Computed properties of V5W3Pd4 (I4mm)

V5W3Pd4 was derived from V2Pd (P4/nmm; itself a constructed crystal) by replacing 37.5% of the V by W in an ordered pattern.

The geometry is from PBEsol (420 eV cutoff) under symmetry constraints. Values from the hybrid HSE06 and the machine-learned potential PET-OMat-S follow a separate relaxation.

Computing times, on virtual CPUs of a shared AMD EPYC server
Method | k-points | One run
PBEsol | 8×8×8 | 98 s on 1 CPU
r2SCAN | 8×8×8 | 95 s on 1 CPU
HSE06 | 8×8×8 | 72 s on 16 CPUs
PET-OMat-S | n/a | under 1 s on 1 CPU
One run is the wall time to compute the 12-atom cell from scratch, at fixed geometry with those k-points, plus any analysis of its bands, orbitals and charges, which differs between methods.

HSE06 tends to make a metal's bands too wide and its moments too large, so a GGA is often nearer to measurement. The density of states is a broadened average over interpolated bands, and can be 20% or more from the value at the Fermi level itself.

Formation energy (eV/atom): PBEsol gives −0.054, HSE06 gives −0.099, PET-OMat-S gives −0.036
Volume per atom (Å³): PBEsol gives 14.23, HSE06 gives 14.38, PET-OMat-S gives 14.81
Bulk modulus (GPa): PBEsol gives 226, PET-OMat-S gives 193
Density of states within 0.4 eV of E_F (states/eV per atom): PBEsol gives 0.81, HSE06 gives 0.50
Shear modulus (GPa): PBEsol gives 31, PET-OMat-S gives 31
Debye temperature from elasticity (K): PBEsol gives 223, PET-OMat-S gives 226

It has no band gap in PBEsol, and the states at the Fermi level are mainly V d and W d. It has none in HSE06 either.

At 0 K, PBEsol finds no imaginary vibration at the zone centre, though r2SCAN in a DFT program finds it unstable against strain. Its PBEsol energy of mixing from V2Pd and W2Pd in the P4/nmm structure is +35 meV/atom.

The crystal is tetragonal (I4mm). Its primitive cell in extended XYZ format, in Å:
12
Lattice="-3.0018 3.0018 0 -3.0018 -3.0018 0 3.0018 0 9.4763" pbc="T T T"
V -4.503 0 0.732
V -1.501 0 0.732
V 0 1.501 8.802
V 0 -1.501 8.812
V -3.002 1.501 2.26
W 1.501 0 7.243
W -1.501 0 7.243
W -3.002 -1.501 2.246
Pd -4.503 0 3.764
Pd -1.501 0 3.764
Pd 0 1.501 5.628
Pd 0 -1.501 5.63